Relaxed point defects in In3SSe3 (P-3m1)

Each is one defect in a periodic cell, named by the atoms that it adds and removes. Nearby atoms may have rearranged, and its site needn't be the most stable one. Unless it was free, the lattice is the bulk crystal's, which may come from another functional.

One interstitial Se atom (In42S14Se43, charge +1, atomic moments summing to 0.6 μB), loosely relaxed in r2SCAN+rVV10:
99
Lattice="-8.0098 -6.9367 0 -10.0122 3.4683 0 -2.0024 3.4683 -27.6654" pbc="T T T"
In -12.077 6.63 -26.625
In -12.338 0.162 -26.547
In -7.813 0.155 -26.54
In -16.109 0 -26.384
In -10.045 3.428 -26.389
In -14.081 3.468 -26.373
In -6.04 3.507 -26.385
Se -10.082 -1.166 -25.887
Se -14.076 -1.126 -25.078
Se -16.094 2.313 -25.075
Se -12.068 2.317 -25.076
Se -8.033 2.317 -25.079
Se -4.043 2.332 -25.112
Se -10.096 5.766 -25.127
Se -9.945 -1.825 -23.581
Se -14.008 1.171 -21.891
Se -9.979 1.218 -21.898
Se -5.992 1.176 -21.895
Se -12.01 4.718 -21.886
Se -7.969 4.665 -21.871
Se -12.028 -2.299 -21.786
Se -7.933 -2.327 -21.759
In -11.978 0.083 -20.564
In -13.99 3.494 -20.589
In -10.013 3.522 -20.603
In -7.981 0.05 -20.544
In -6.061 3.432 -20.478
In -9.986 -3.47 -20.394
In -15.895 -0.027 -20.432
S -9.986 -1.121 -18.983
S -5.968 -1.126 -18.979
S -12.003 2.349 -19.002
S -8.019 2.324 -18.972
S -3.996 2.315 -18.951
S -13.953 -1.15 -18.947
S -17.987 -1.147 -18.937
In -10.016 -1.144 -16.585
In -6.006 -1.139 -16.587
In -12.026 2.32 -16.607
In -8.003 2.323 -16.572
In -4.009 2.326 -16.552
In -18.035 -1.156 -16.542
In -14.029 -1.132 -16.547
Se -10.022 1.175 -15.36
Se -16.018 -2.305 -15.324
Se -12.01 -2.289 -15.333
Se -8.01 -2.289 -15.347
Se -14.017 1.187 -15.333
Se -6.014 1.169 -15.33
Se -2.013 1.151 -15.328
Se -17.982 -1.153 -12.223
Se -13.98 -1.151 -12.223
Se -9.971 -1.154 -12.222
Se -5.966 -1.154 -12.22
Se -11.971 2.311 -12.218
Se -7.972 2.312 -12.219
Se -3.968 2.315 -12.221
In -15.979 -2.307 -10.982
In -11.976 -2.304 -10.984
In -7.967 -2.306 -10.981
In -13.975 1.164 -10.978
In -9.97 1.158 -10.975
In -5.969 1.162 -10.977
In -1.962 1.163 -10.984
S -15.998 -2.304 -8.596
S -11.996 -2.304 -8.598
S -7.987 -2.306 -8.596
S -13.995 1.166 -8.592
S -9.988 1.16 -8.59
S -5.987 1.161 -8.592
S -1.981 1.16 -8.597
In -9.998 -3.466 -7.052
In -14 -3.456 -7.041
In -5.993 -3.451 -7.045
In -11.994 0.011 -7.037
In -7.994 0.012 -7.031
In -3.989 0.011 -7.035
In -9.987 3.481 -7.041
Se -12 -4.608 -5.726
Se -7.992 -4.609 -5.731
Se -9.995 -1.156 -5.731
Se -14.004 -1.135 -5.734
Se -5.989 -1.138 -5.72
Se -11.989 2.332 -5.73
Se -7.988 2.328 -5.72
Se -10.049 1.033 -2.88
Se -10.08 -5.796 -2.827
Se -16.046 -2.336 -2.817
Se -12.121 -2.309 -2.845
Se -8.045 -2.325 -2.807
Se -3.987 -2.288 -2.828
Se -6.053 1.141 -2.756
In -10.065 3.371 -1.705
In -10.1 -3.457 -1.64
In -6.001 -3.463 -1.633
In -14.063 -3.477 -1.504
In -12.052 -0.025 -1.519
In -8.059 -0.024 -1.51
In -4.046 -0.005 -1.504

One interstitial Se atom (In42S14Se43, charge -1, atomic moments summing to 0.7 μB), loosely relaxed in r2SCAN+rVV10:
99
Lattice="-8.0098 -6.9367 0 -10.0122 3.4683 0 -2.0024 3.4683 -27.6654" pbc="T T T"
In -10.003 -3.456 -26.275
In -16.014 0.014 -26.267
In -12.003 0.01 -26.265
In -8.001 0.011 -26.266
In -14.008 3.487 -26.265
In -10.006 3.477 -26.265
In -5.998 3.484 -26.26
Se -14.008 -1.134 -25
Se -10.001 -1.146 -24.993
Se -16.007 2.328 -24.998
Se -12.009 2.326 -24.997
Se -8 2.324 -24.999
Se -3.99 2.335 -24.993
Se -10.008 5.795 -24.998
Se -7.881 -2.324 -21.954
Se -5.947 1.125 -21.996
Se -9.957 1.152 -22.004
Se -7.91 4.568 -22.05
Se -12.029 -2.27 -21.947
Se -13.961 1.1 -21.919
Se -11.989 4.517 -21.936
In -9.958 -3.488 -21.04
In -15.915 -0.122 -20.591
In -7.922 0.008 -20.609
In -14.044 3.387 -20.573
In -9.904 3.434 -20.642
In -5.984 3.447 -20.592
In -11.914 0.058 -20.546
S -7.914 2.238 -19.088
S -6.081 -1.337 -19.048
S -13.778 -1.195 -19.036
S -12.058 2.453 -19.037
S -17.19 -1.66 -18.934
S -9.927 -0.35 -18.907
S -4.641 1.853 -18.882
Se -10.303 -3.404 -18.415
In -18.354 -1.048 -16.923
In -14.224 -1.21 -16.665
In -6.139 -1.118 -16.656
In -8.147 2.363 -16.68
In -10.154 -1.193 -16.639
In -12.11 2.293 -16.643
In -4.133 2.315 -16.533
Se -14.142 1.147 -15.456
Se -16.209 -2.293 -15.41
Se -8.103 -2.329 -15.417
Se -2.091 1.133 -15.382
Se -10.116 1.188 -15.373
Se -12.193 -2.27 -15.326
Se -6.203 1.144 -15.342
Se -18.008 -1.158 -12.252
Se -9.992 -1.155 -12.251
Se -14.008 -1.152 -12.244
Se -5.987 -1.163 -12.246
Se -12.004 2.304 -12.24
Se -7.995 2.316 -12.249
Se -3.989 2.307 -12.246
In -16.007 -2.31 -11.011
In -11.999 -2.306 -11.02
In -7.992 -2.315 -11.013
In -14.004 1.156 -10.996
In -9.991 1.16 -11.01
In -5.997 1.156 -11.013
In -1.983 1.156 -11.01
S -15.991 -2.305 -8.612
S -11.986 -2.304 -8.621
S -7.98 -2.308 -8.616
S -13.99 1.164 -8.6
S -9.984 1.161 -8.612
S -5.979 1.161 -8.615
S -1.973 1.163 -8.613
In -13.983 -3.456 -7.053
In -9.978 -3.456 -7.048
In -5.974 -3.454 -7.037
In -11.981 0.012 -7.035
In -7.979 0.014 -7.046
In -3.97 0.013 -7.035
In -9.979 3.481 -7.041
Se -11.979 -4.603 -5.719
Se -7.977 -4.607 -5.719
Se -13.982 -1.142 -5.717
Se -9.977 -1.141 -5.717
Se -5.974 -1.135 -5.717
Se -11.978 2.332 -5.712
Se -7.973 2.329 -5.723
Se -10.005 -5.771 -2.661
Se -16.009 -2.303 -2.667
Se -12.004 -2.303 -2.659
Se -8 -2.303 -2.664
Se -3.996 -2.302 -2.657
Se -10.003 1.163 -2.663
Se -5.998 1.165 -2.659
In -14.009 -3.455 -1.382
In -10 -3.455 -1.379
In -6.001 -3.458 -1.381
In -12.006 0.013 -1.38
In -8.001 0.011 -1.381
In -3.996 0.014 -1.375
In -10.002 3.481 -1.389

One interstitial S atom (In42S15Se42, charge +2), loosely relaxed in r2SCAN+rVV10:
99
Lattice="-8.0098 -6.9367 0 -10.0122 3.4683 0 -2.0024 3.4683 -27.6654" pbc="T T T"
In -12.079 0.079 -26.325
In -6.128 3.454 -26.324
In -14.075 3.484 -26.242
In -10.086 3.492 -26.225
In -10.153 -3.435 -26.142
In -8.09 0.053 -26.139
In -16.275 0.078 -25.573
Se -14.071 -1.142 -25.067
Se -10.133 -1.102 -24.956
Se -12.092 2.329 -24.966
Se -4.166 2.332 -24.964
Se -8.09 2.399 -24.929
Se -16.071 2.511 -24.784
Se -10.287 5.706 -24.771
Se -12.166 -2.323 -21.986
Se -8.143 -2.321 -21.971
Se -14.168 1.135 -21.969
Se -10.146 1.145 -21.99
Se -6.152 1.157 -21.951
Se -12.182 4.599 -21.969
Se -8.145 4.623 -21.965
In -10.161 -3.477 -20.653
In -12.146 -0.005 -20.655
In -10.158 3.461 -20.653
In -16.163 -0.009 -20.602
In -8.154 0 -20.633
In -14.167 3.45 -20.622
In -6.146 3.471 -20.611
S -18.159 -1.162 -19.088
S -14.139 -1.16 -19.076
S -10.144 -1.162 -19.09
S -6.139 -1.166 -19.073
S -12.144 2.303 -19.085
S -8.151 2.316 -19.079
S -4.135 2.316 -19.077
In -18.13 -1.17 -16.689
In -14.123 -1.171 -16.679
In -10.121 -1.169 -16.689
In -6.113 -1.171 -16.674
In -12.116 2.296 -16.685
In -8.119 2.297 -16.682
In -4.108 2.302 -16.681
Se -16.129 -2.319 -15.439
Se -12.116 -2.318 -15.435
Se -8.119 -2.324 -15.439
Se -14.118 1.146 -15.435
Se -10.119 1.143 -15.435
Se -2.107 1.145 -15.441
Se -6.113 1.151 -15.438
Se -17.967 -1.167 -12.225
Se -13.945 -1.154 -12.229
Se -5.934 -1.16 -12.218
Se -9.941 -1.143 -12.212
Se -11.94 2.334 -12.206
Se -7.938 2.319 -12.234
Se -3.921 2.315 -12.207
In -15.951 -2.301 -10.993
In -11.945 -2.298 -10.98
In -7.94 -2.317 -10.99
In -13.936 1.158 -10.983
In -9.935 1.178 -10.977
In -5.938 1.164 -10.998
In -1.929 1.171 -10.94
S -15.937 -2.318 -8.589
S -11.913 -2.312 -8.573
S -7.908 -2.341 -8.59
S -13.898 1.137 -8.582
S -9.898 1.177 -8.574
S -5.893 1.162 -8.592
S -1.905 1.168 -8.531
In -13.91 -3.451 -7.091
In -5.899 -3.487 -7.059
In -7.86 0.021 -7.076
In -9.882 -3.458 -6.987
In -11.897 -0.002 -7.018
In -3.886 -0.023 -7.012
In -9.909 3.465 -6.992
Se -11.929 -4.611 -5.686
Se -13.917 -1.167 -5.684
Se -5.895 -1.183 -5.728
Se -9.841 -1.107 -5.73
Se -11.906 2.305 -5.66
Se -7.871 2.341 -5.684
Se -7.867 -4.627 -5.639
Se -11.612 -2.122 -3.003
Se -6.021 0.849 -2.89
Se -9.959 -5.779 -2.717
In -13.6 -3.618 -2.686
Se -3.985 -2.355 -2.704
Se -7.955 -2.241 -2.688
Se -10.048 1.154 -2.685
Se -15.979 -2.326 -2.218
In -9.918 -3.469 -1.435
In -12.054 -0.052 -1.362
In -3.953 -0.02 -1.443
In -8.074 0.071 -1.346
In -5.993 -3.171 -1.248
In -10.205 3.326 -1.245
S -14.481 -2.604 -0.482

One interstitial S atom (In42S15Se42, charge -2), relaxed in r2SCAN+rVV10:
99
Lattice="-8.0098 -6.9367 0 -10.0122 3.4683 0 -2.0024 3.4683 -27.6654" pbc="T T T"
In -10.017 -3.456 -26.221
In -16.022 0.005 -26.217
In -12.011 0.013 -26.212
In -8.012 0.013 -26.217
In -14.028 3.485 -26.208
In -10.021 3.483 -26.218
In -6.009 3.48 -26.213
Se -14.013 -1.14 -24.954
Se -16.03 2.316 -24.952
Se -12.027 2.333 -24.953
Se -8.018 2.331 -24.962
Se -10.022 5.799 -24.954
Se -10.009 -1.145 -24.949
Se -4.005 2.334 -24.946
Se -6.109 1.101 -22.07
Se -10.081 1.197 -22.028
Se -8.035 4.61 -22.031
Se -12.062 -2.287 -21.888
Se -14.091 1.129 -21.908
Se -12.071 4.601 -21.868
Se -8.068 -2.371 -21.826
In -10.124 -3.498 -20.692
In -8.076 0.011 -20.601
In -12.028 0.096 -20.557
In -14.183 3.447 -20.596
In -10.023 3.447 -20.575
In -6.098 3.435 -20.645
In -16.026 -0.094 -20.518
S -8.024 2.27 -19.154
S -6.164 -1.322 -19.033
S -13.832 -1.169 -19.048
S -4.757 1.906 -19.017
S -12.164 2.521 -19.041
S -10.081 -0.206 -18.912
S -17.135 -1.708 -18.846
S -9.939 -3.478 -18.177
In -10.03 -1.311 -16.774
In -3.857 2.371 -16.825
In -14.088 -1.213 -16.661
In -18.117 -1.101 -16.729
In -11.95 2.26 -16.663
In -8.014 2.308 -16.727
In -6.013 -1.097 -16.648
Se -14.018 1.144 -15.464
Se -5.98 1.212 -15.452
Se -16.036 -2.354 -15.372
Se -12.065 -2.309 -15.388
Se -7.97 -2.283 -15.356
Se -9.972 1.13 -15.411
Se -12.026 4.565 -15.378
Se -17.988 -1.161 -12.292
Se -13.985 -1.155 -12.289
Se -9.976 -1.162 -12.291
Se -5.962 -1.158 -12.288
Se -11.977 2.299 -12.285
Se -7.972 2.304 -12.291
Se -3.972 2.307 -12.291
In -15.984 -2.315 -11.066
In -11.981 -2.312 -11.066
In -7.969 -2.312 -11.066
In -13.979 1.154 -11.051
In -9.97 1.153 -11.058
In -5.972 1.156 -11.056
In -1.968 1.151 -11.066
S -15.998 -2.312 -8.66
S -11.995 -2.311 -8.659
S -7.987 -2.311 -8.66
S -9.99 1.156 -8.654
S -5.985 1.157 -8.651
S -1.98 1.155 -8.659
S -13.994 1.156 -8.645
In -13.996 -3.466 -7.088
In -9.992 -3.462 -7.096
In -5.987 -3.463 -7.089
In -11.993 0.007 -7.08
In -7.993 0.007 -7.079
In -3.986 0.005 -7.079
In -9.99 3.475 -7.087
Se -11.99 -4.611 -5.758
Se -7.989 -4.612 -5.762
Se -13.995 -1.146 -5.758
Se -9.99 -1.149 -5.755
Se -5.987 -1.147 -5.755
Se -11.99 2.326 -5.754
Se -7.987 2.324 -5.753
Se -10.012 -5.768 -2.629
Se -16.016 -2.305 -2.63
Se -12.011 -2.3 -2.622
Se -8.007 -2.303 -2.629
Se -4.004 -2.3 -2.628
Se -10.016 1.163 -2.627
Se -6.006 1.164 -2.629
In -14.015 -3.459 -1.337
In -10.007 -3.454 -1.334
In -6.004 -3.457 -1.338
In -12.02 0.016 -1.329
In -8.012 0.014 -1.339
In -4.002 0.016 -1.334
In -10.012 3.482 -1.341

One interstitial S atom (In42S15Se42, charge -1, atomic moments summing to 0.7 μB), relaxed in r2SCAN+rVV10:
99
Lattice="-8.0098 -6.9367 0 -10.0122 3.4683 0 -2.0024 3.4683 -27.6654" pbc="T T T"
In -10.01 -3.452 -26.242
In -16.022 0.008 -26.242
In -12.01 0.017 -26.235
In -8.012 0.011 -26.243
In -14.021 3.488 -26.235
In -10.02 3.483 -26.243
In -6.006 3.483 -26.24
Se -14.013 -1.138 -24.975
Se -10.008 -1.141 -24.964
Se -16.023 2.321 -24.974
Se -12.022 2.334 -24.966
Se -8.015 2.329 -24.984
Se -4.001 2.338 -24.967
Se -10.017 5.796 -24.968
Se -6.025 1.112 -22.07
Se -10.031 1.162 -22.004
Se -7.99 4.564 -22.04
Se -7.993 -2.387 -21.898
Se -12.027 -2.283 -21.921
Se -14.038 1.096 -21.937
Se -12.045 4.566 -21.885
In -10.052 -3.496 -20.804
In -7.974 -0.019 -20.675
In -6.039 3.442 -20.665
In -15.977 -0.126 -20.568
In -12 0.068 -20.554
In -14.126 3.396 -20.618
In -9.989 3.423 -20.605
S -6.107 -1.342 -19.068
S -7.987 2.154 -19.093
S -13.823 -1.207 -19.049
S -4.726 1.89 -18.992
S -12.109 2.437 -19.045
S -17.202 -1.708 -18.907
S -9.976 -0.391 -18.942
S -10.156 -3.388 -18.274
In -18.259 -1.05 -16.853
In -14.165 -1.198 -16.662
In -10.089 -1.229 -16.658
In -6.067 -1.092 -16.674
In -8.067 2.34 -16.675
In -3.999 2.388 -16.72
In -12.042 2.287 -16.645
Se -14.089 1.155 -15.464
Se -16.143 -2.305 -15.408
Se -12.14 -2.275 -15.357
Se -8.022 -2.3 -15.404
Se -2.065 1.14 -15.415
Se -10.052 1.168 -15.394
Se -6.059 1.187 -15.409
Se -17.988 -1.154 -12.269
Se -9.973 -1.154 -12.264
Se -5.964 -1.156 -12.265
Se -13.983 -1.147 -12.263
Se -11.979 2.308 -12.258
Se -7.971 2.313 -12.269
Se -3.969 2.31 -12.266
In -15.984 -2.309 -11.036
In -11.979 -2.306 -11.034
In -7.966 -2.308 -11.029
In -13.98 1.161 -11.017
In -9.969 1.163 -11.026
In -5.972 1.16 -11.028
In -1.965 1.161 -11.028
S -15.986 -2.304 -8.636
S -11.981 -2.305 -8.634
S -7.973 -2.305 -8.63
S -13.983 1.163 -8.619
S -9.978 1.162 -8.627
S -5.973 1.165 -8.628
S -1.967 1.164 -8.629
In -13.983 -3.456 -7.065
In -9.977 -3.455 -7.058
In -5.972 -3.456 -7.057
In -11.979 0.012 -7.052
In -7.978 0.013 -7.054
In -3.97 0.014 -7.05
In -9.976 3.484 -7.057
Se -11.979 -4.603 -5.732
Se -7.975 -4.605 -5.73
Se -13.981 -1.14 -5.73
Se -9.976 -1.139 -5.725
Se -5.972 -1.138 -5.729
Se -11.975 2.333 -5.728
Se -7.973 2.33 -5.731
Se -10.01 -5.766 -2.636
Se -16.015 -2.302 -2.64
Se -12.01 -2.298 -2.634
Se -8.009 -2.301 -2.638
Se -4.003 -2.299 -2.638
Se -10.013 1.167 -2.635
Se -6.005 1.168 -2.638
In -14.014 -3.454 -1.357
In -10.009 -3.45 -1.352
In -6.006 -3.454 -1.358
In -12.017 0.018 -1.353
In -8.009 0.016 -1.358
In -4.003 0.017 -1.355
In -10.01 3.486 -1.358

In in place of one Se atom (In43S14Se41, charge +1), loosely relaxed in r2SCAN+rVV10:
98
Lattice="-8.0098 -6.9367 0 -10.0122 3.4683 0 -2.0024 3.4683 -27.6654" pbc="T T T"
In -8.053 0.021 -26.27
In -10.02 -3.44 -26.184
In -16.016 0.01 -26.231
In -12.028 0.01 -26.205
In -14.042 3.484 -26.177
In -10.026 3.468 -26.172
In -6.016 3.476 -26.231
Se -14.03 -1.148 -24.961
Se -16.075 2.328 -24.986
Se -8.006 2.308 -24.962
Se -10.01 5.802 -24.959
Se -10.019 -1.116 -24.944
Se -12.04 2.321 -24.936
Se -4.018 2.338 -24.944
Se -12.039 -2.32 -21.989
Se -8.033 -2.318 -21.989
Se -14.047 1.148 -21.991
Se -10.031 1.148 -21.992
Se -6.032 1.147 -21.985
Se -12.039 4.619 -21.993
Se -8.028 4.614 -21.994
In -10.031 -3.47 -20.673
In -16.044 -0.008 -20.673
In -12.037 -0.002 -20.678
In -8.03 -0.004 -20.662
In -14.039 3.465 -20.67
In -10.032 3.465 -20.682
In -6.027 3.463 -20.663
S -18.039 -1.152 -19.11
S -14.033 -1.153 -19.107
S -10.03 -1.151 -19.104
S -6.023 -1.152 -19.099
S -12.031 2.317 -19.113
S -8.029 2.316 -19.104
S -4.021 2.318 -19.107
In -18.034 -1.139 -16.72
In -14.027 -1.142 -16.715
In -10.022 -1.136 -16.713
In -6.018 -1.135 -16.709
In -12.021 2.334 -16.724
In -8.025 2.335 -16.713
In -4.009 2.331 -16.715
Se -16.034 -2.286 -15.464
Se -12.024 -2.292 -15.466
Se -8.022 -2.294 -15.469
Se -14.02 1.178 -15.473
Se -10.025 1.179 -15.465
Se -6.017 1.188 -15.469
Se -2.009 1.174 -15.468
Se -5.966 -1.142 -12.418
Se -14.021 -1.194 -12.318
Se -9.966 -1.198 -12.285
Se -18.008 -1.194 -12.164
Se -7.984 2.33 -12.25
Se -3.863 2.297 -12.248
Se -11.934 2.356 -12.225
In -5.932 1.148 -11.172
In -13.994 1.157 -11.191
In -9.962 1.091 -11.06
In -15.975 -2.305 -10.965
In -11.995 -2.307 -11.038
In -7.906 -2.288 -11.011
In -1.955 1.143 -10.841
S -14.226 1.22 -8.778
S -5.813 1.216 -8.755
S -15.989 -2.372 -8.555
S -11.971 -2.284 -8.629
S -8.103 -2.3 -8.593
S -10.011 1.038 -8.638
S -1.949 1.163 -8.436
In -12.315 0.043 -7.559
In -7.698 0.003 -7.491
In -6.069 -3.596 -6.968
In -13.968 -3.521 -7.022
In -3.93 -0.033 -6.969
In -9.992 3.362 -6.988
In -9.956 -3.352 -6.665
Se -13.888 -1.192 -5.762
Se -6.051 -1.223 -5.786
Se -11.987 2.024 -5.789
Se -7.989 2.028 -5.817
Se -7.891 -4.829 -5.553
Se -12.092 -4.741 -5.592
In -10.164 -0.846 -4.712
Se -16.007 -2.329 -2.668
Se -8.069 -2.268 -2.653
Se -4.01 -2.292 -2.657
Se -10.02 -5.769 -2.646
Se -12.002 -2.273 -2.612
Se -6.034 1.139 -2.631
Se -10.026 1.205 -2.506
In -6.005 -3.473 -1.403
In -14.05 -3.494 -1.349
In -10.02 -3.475 -1.319
In -12.074 0.039 -1.279
In -7.993 0.015 -1.273
In -4.012 0.016 -1.346
In -10.015 3.586 -1.294

In in place of one Se atom (In43S14Se41, charge +3), relaxed in r2SCAN+rVV10:
98
Lattice="-8.0098 -6.9367 0 -10.0122 3.4683 0 -2.0024 3.4683 -27.6654" pbc="T T T"
In -10.004 -3.503 -26.287
In -16 0.008 -26.28
In -8.031 0.006 -26.281
In -6.007 3.464 -26.253
In -12.024 -0.014 -26.178
In -14.009 3.472 -26.198
In -10.004 3.457 -26.197
Se -14.046 -1.165 -24.988
Se -9.992 -1.189 -25.025
Se -16.044 2.313 -25.031
Se -12.011 2.309 -24.96
Se -7.994 2.291 -24.994
Se -3.991 2.334 -25
Se -9.995 5.802 -25.023
Se -12.034 -2.327 -21.996
Se -8.024 -2.329 -21.992
Se -14.041 1.142 -21.997
Se -10.026 1.138 -21.997
Se -6.023 1.139 -21.992
Se -12.029 4.61 -21.992
Se -8.032 4.606 -21.992
In -10.026 -3.476 -20.67
In -16.035 -0.012 -20.666
In -12.03 -0.008 -20.678
In -8.024 -0.012 -20.665
In -14.031 3.459 -20.667
In -10.028 3.455 -20.663
In -6.023 3.458 -20.666
S -18.036 -1.163 -19.099
S -14.029 -1.159 -19.104
S -10.028 -1.159 -19.106
S -6.018 -1.159 -19.098
S -12.029 2.308 -19.103
S -8.021 2.305 -19.099
S -4.018 2.309 -19.103
In -18.036 -1.159 -16.711
In -14.035 -1.158 -16.716
In -10.028 -1.157 -16.719
In -6.023 -1.154 -16.709
In -12.032 2.311 -16.715
In -8.026 2.315 -16.71
In -4.02 2.312 -16.713
Se -12.031 -2.307 -15.456
Se -8.028 -2.309 -15.455
Se -14.032 1.158 -15.45
Se -10.028 1.159 -15.456
Se -2.017 1.159 -15.451
Se -16.033 -2.308 -15.447
Se -6.022 1.164 -15.446
Se -14.005 -1.196 -12.169
Se -9.995 -1.15 -12.227
Se -6.031 -1.166 -12.237
Se -17.968 -1.143 -12.155
Se -11.981 2.294 -12.217
Se -8.028 2.343 -12.17
Se -3.959 2.347 -12.23
In -14.016 1.162 -11.055
In -5.979 1.168 -11.078
In -11.967 -2.292 -10.963
In -8.021 -2.288 -10.96
In -10 1.133 -10.96
In -1.981 1.153 -11.025
In -15.996 -2.308 -10.886
S -1.966 1.038 -8.595
S -14.15 1.228 -8.625
S -5.866 1.257 -8.648
S -16.007 -2.298 -8.467
S -8.088 -2.259 -8.518
S -11.929 -2.247 -8.52
S -10.001 1.084 -8.514
In -12.224 0.142 -7.296
In -7.777 0.141 -7.324
In -9.996 -3.68 -7.247
In -6.006 -3.47 -6.905
In -14.019 -3.424 -6.945
In -3.995 0.026 -6.917
In -9.976 3.471 -6.89
Se -11.961 -4.547 -5.669
Se -13.91 -1.105 -5.656
Se -6.091 -1.098 -5.683
Se -12.007 2.244 -5.668
Se -7.987 2.21 -5.664
Se -8.055 -4.562 -5.633
In -10.001 -1.246 -4.604
Se -16.014 -2.33 -2.784
Se -10.025 -5.796 -2.706
Se -11.942 -2.294 -2.657
Se -8.081 -2.3 -2.657
Se -3.988 -2.318 -2.708
Se -10.006 1.057 -2.695
Se -6.002 1.12 -2.711
In -14.066 -3.516 -1.426
In -5.954 -3.513 -1.428
In -4.005 -0.015 -1.374
In -10.004 3.497 -1.439
In -10.017 -3.546 -1.291
In -12.043 0.024 -1.313
In -7.967 0.013 -1.313

In in place of one Se atom (In43S14Se41, charge -1), relaxed in r2SCAN+rVV10:
98
Lattice="-8.0098 -6.9367 0 -10.0122 3.4683 0 -2.0024 3.4683 -27.6654" pbc="T T T"
In -10.01 -3.456 -26.289
In -16.02 0.01 -26.295
In -12.013 0.008 -26.294
In -8.011 0.009 -26.288
In -14.021 3.477 -26.302
In -10.015 3.477 -26.3
In -6.01 3.479 -26.298
Se -14.017 -1.143 -25.016
Se -10.013 -1.142 -25.006
Se -16.018 2.325 -25.012
Se -12.018 2.327 -25.019
Se -8.012 2.328 -25.015
Se -4.008 2.325 -25.02
Se -10.01 5.79 -25.014
Se -12.023 -2.329 -22.033
Se -7.993 -2.33 -22.047
Se -14.017 1.141 -22.039
Se -10.007 1.156 -22.047
Se -5.984 1.159 -22.032
Se -12.017 4.617 -22.049
Se -7.982 4.614 -22.036
In -7.992 -0.002 -20.754
In -10.006 -3.476 -20.74
In -16.007 -0.012 -20.714
In -12.009 -0.006 -20.735
In -14.004 3.458 -20.719
In -10.001 3.476 -20.74
In -5.998 3.463 -20.68
S -18.008 -1.183 -19.165
S -9.993 -1.156 -19.192
S -5.988 -1.156 -19.155
S -12.011 2.317 -19.163
S -13.993 -1.156 -19.112
S -7.988 2.306 -19.144
S -3.981 2.319 -19.113
In -17.974 -1.234 -16.771
In -9.993 -1.176 -16.814
In -5.957 -1.158 -16.762
In -12.039 2.338 -16.771
In -7.942 2.312 -16.751
In -13.994 -1.156 -16.712
In -3.967 2.303 -16.712
Se -7.98 -2.353 -15.587
Se -10.007 1.166 -15.591
Se -15.977 -2.336 -15.464
Se -11.96 -2.299 -15.485
Se -5.975 1.14 -15.472
Se -14 1.162 -15.476
Se -11.978 4.619 -15.473
In -9.379 -0.831 -13.108
Se -12.284 2.306 -12.204
Se -17.953 -1.383 -12.129
Se -13.834 -1.302 -12.056
Se -4.073 2.385 -12.055
Se -6.382 -1.289 -12.022
Se -8.236 2.137 -12.039
In -14.229 1.052 -10.952
In -15.917 -2.47 -10.888
In -10.446 0.839 -10.861
In -6.096 1.107 -10.929
In -2.084 1.077 -10.947
In -8.516 -2.63 -10.808
In -11.483 -2.1 -10.831
S -14.056 1.18 -8.55
S -15.999 -2.295 -8.494
S -8.01 -2.317 -8.455
S -10.06 1.242 -8.471
S -6.041 1.186 -8.518
S -2.011 1.196 -8.543
S -11.992 -2.268 -8.447
In -14.033 -3.424 -6.951
In -11.966 0.033 -6.955
In -4.018 0.051 -7.016
In -10.002 -3.375 -6.922
In -5.988 -3.423 -6.943
In -8.025 0.05 -6.942
In -10.044 3.501 -6.95
Se -12.017 -4.588 -5.644
Se -8.002 -4.599 -5.622
Se -13.996 -1.102 -5.622
Se -6 -1.097 -5.634
Se -12.063 2.363 -5.634
Se -8.021 2.363 -5.612
Se -9.985 -1.083 -5.549
Se -10.016 -5.762 -2.663
Se -16.021 -2.296 -2.659
Se -12.018 -2.301 -2.666
Se -8.009 -2.3 -2.663
Se -4.015 -2.299 -2.663
Se -10.021 1.182 -2.661
Se -6.013 1.172 -2.666
In -14.02 -3.451 -1.404
In -6.012 -3.451 -1.396
In -10.014 -3.448 -1.403
In -12.022 0.017 -1.411
In -8.017 0.019 -1.41
In -4.01 0.02 -1.407
In -10.017 3.493 -1.398
